Relaxed structures: KNbO3/LaGa0.25Sc0.75O3 on LaScO3(001)

Each layer is strained to the substrate's lattice, and an alloy is one ordered cell. In a superlattice, the layers' middles were held while the interfaces relaxed.

Bulk LaGa0.25Sc0.75O3, strained in its (001) plane, started from a⁻a⁻c⁺ tilts (LaGa0.25Sc0.75O3), relaxed in r2SCAN:
{"group": "P-1", "cell": {"a": 5.733, "b": 5.733, "c": 7.965, "alpha": 90.07, "beta": 90.18, "gamma": 90.0}, "sites": [["Ga", "1a", 0, 0, 0], ["La", "2i", 0.0367, 0.509, 0.7537], ["La", "2i", 0.4597, 0.0069, 0.2457], ["O", "2i", 0.0249, 0.909, 0.2421], ["O", "2i", 0.2015, 0.2965, 0.4497], ["O", "2i", 0.2092, 0.2784, 0.0482], ["O", "2i", 0.2811, 0.7906, 0.9531], ["O", "2i", 0.2976, 0.7972, 0.5483], ["O", "2i", 0.4714, 0.4063, 0.7508], ["Sc", "1b", 0, 0, 0.5], ["Sc", "1e", 0.5, 0.5, 0], ["Sc", "1h", 0.5, 0.5, 0.5]]}

Bulk LaGa0.25Sc0.75O3, strained in its (001) plane, started from a⁻a⁻c⁻ tilts (LaGa0.25Sc0.75O3), relaxed in r2SCAN:
{"group": "P-1", "cell": {"a": 5.733, "b": 5.733, "c": 7.964, "alpha": 90.07, "beta": 90.18, "gamma": 90.0}, "sites": [["Ga", "1a", 0, 0, 0], ["La", "2i", 0.0367, 0.509, 0.7537], ["La", "2i", 0.4596, 0.0068, 0.2457], ["O", "2i", 0.0249, 0.9091, 0.2421], ["O", "2i", 0.2014, 0.2966, 0.4497], ["O", "2i", 0.2091, 0.2785, 0.0481], ["O", "2i", 0.2813, 0.7907, 0.9532], ["O", "2i", 0.2977, 0.7973, 0.5482], ["O", "2i", 0.4713, 0.4063, 0.7509], ["Sc", "1b", 0, 0, 0.5], ["Sc", "1e", 0.5, 0.5, 0], ["Sc", "1h", 0.5, 0.5, 0.5]]}

A superlattice of the two layers (3 Ga, 11 K, 13 La, 11 Nb, 72 O and 10 Sc atoms), relaxed in r2SCAN:
120
Lattice="5.733 0 0 0 5.733 0 0.031 -0.08 47.7477" pbc="T T T"
Nb 5.677 0.044 0.047
O 4.348 1.41 0.036
Sc 2.856 2.923 0.017
O 4.357 4.343 0.018
K 2.878 0.076 2.018
K 5.711 2.927 2.021
O 0.144 5.722 1.96
O 2.757 2.832 2.071
O 4.338 1.399 3.95
O 4.289 4.288 3.95
Nb 0.016 0.167 4.022
O 1.413 1.403 4.032
Nb 2.857 3.052 3.956
O 1.44 4.292 4.033
K 2.875 0.045 5.993
O 2.883 2.841 5.988
K 5.728 2.912 5.992
O 5.715 5.718 5.969
O 1.433 1.433 7.95
O 1.433 4.3 7.95
Nb 5.733 0 7.95
O 4.3 1.433 7.951
Nb 2.866 2.866 7.95
O 4.3 4.3 7.951
K 2.866 0 9.938
O 5.733 0 9.938
O 2.866 2.866 9.938
K 5.733 2.866 9.938
Nb 5.733 0 11.925
O 1.433 1.433 11.926
O 4.3 1.433 11.925
Nb 2.866 2.866 11.925
O 1.433 4.3 11.926
O 4.3 4.3 11.925
K 2.867 0 13.913
O 5.733 0 13.913
O 2.867 2.867 13.913
K 5.733 2.867 13.913
Nb 0.162 0 15.911
O 1.39 1.417 15.89
O 4.26 1.453 15.923
Nb 3.017 2.867 15.894
O 1.396 4.312 15.885
O 4.253 4.28 15.926
K 2.896 0.038 17.864
O 2.769 2.839 17.89
K 0.041 2.901 17.882
O 0.034 5.702 17.895
O 4.293 1.385 19.777
O 4.28 4.283 19.816
Nb 5.702 0.146 19.915
Nb 2.885 3.025 19.868
O 1.454 1.345 20.024
O 1.492 4.314 20.036
O 5.437 -0.022 21.817
O 3.067 2.703 21.755
La 2.858 0.194 22.047
K 0.018 2.954 21.951
O 1.68 4.56 23.548
O 1.398 1.45 23.637
Ga 0.078 -0.036 23.89
Sc 2.864 2.877 23.855
O 4.221 1.224 24.102
O 4.507 4.207 24.188
O 0.501 0.109 25.816
La 5.717 2.65 25.771
O 2.365 3.039 25.83
La 2.914 5.558 25.781
O 4.044 1.149 27.414
O 4.612 3.993 27.452
Sc 5.741 -0.009 27.835
Sc 2.89 2.866 27.832
O 1.178 1.701 28.206
O 1.726 4.573 28.235
O 3.417 2.68 29.833
La 0.055 3.079 29.847
La 2.823 0.194 29.853
O 5.222 5.571 29.892
O 1.212 1.582 31.445
O 1.607 4.504 31.435
Ga 5.745 -0.031 31.819
Sc 2.878 2.836 31.819
O 4.15 1.168 32.203
O 4.545 4.09 32.192
O 0.536 0.106 33.747
La 5.708 2.598 33.776
O 2.344 2.994 33.803
La 2.933 5.486 33.781
O 4.049 1.113 35.4
O 4.587 3.985 35.417
Sc 5.75 -0.043 35.801
Sc 2.883 2.823 35.801
O 1.18 1.662 36.185
O 1.717 4.533 36.202
La 2.834 0.161 37.821
O 3.423 2.653 37.799
La 0.059 3.048 37.826
O 5.231 5.541 37.855
O 1.221 1.556 39.405
O 1.614 4.477 39.392
Ga 5.748 -0.057 39.764
Sc 2.888 2.81 39.769
O 4.156 1.144 40.159
O 4.548 4.065 40.15
O 0.531 0.072 41.678
La 5.72 2.566 41.721
O 2.356 2.969 41.747
La 2.932 5.453 41.726
O 4.023 1.05 43.383
O 4.631 3.912 43.41
Sc 2.869 2.787 43.739
Sc 0.044 5.645 43.707
O 1.131 1.678 44.074
O 1.782 4.561 44.09
O 3.335 2.654 45.728
O 5.326 5.58 45.726
La 2.893 0.082 45.754
La 5.72 2.926 45.758
O 1.386 1.357 47.343
O 1.447 4.321 47.335
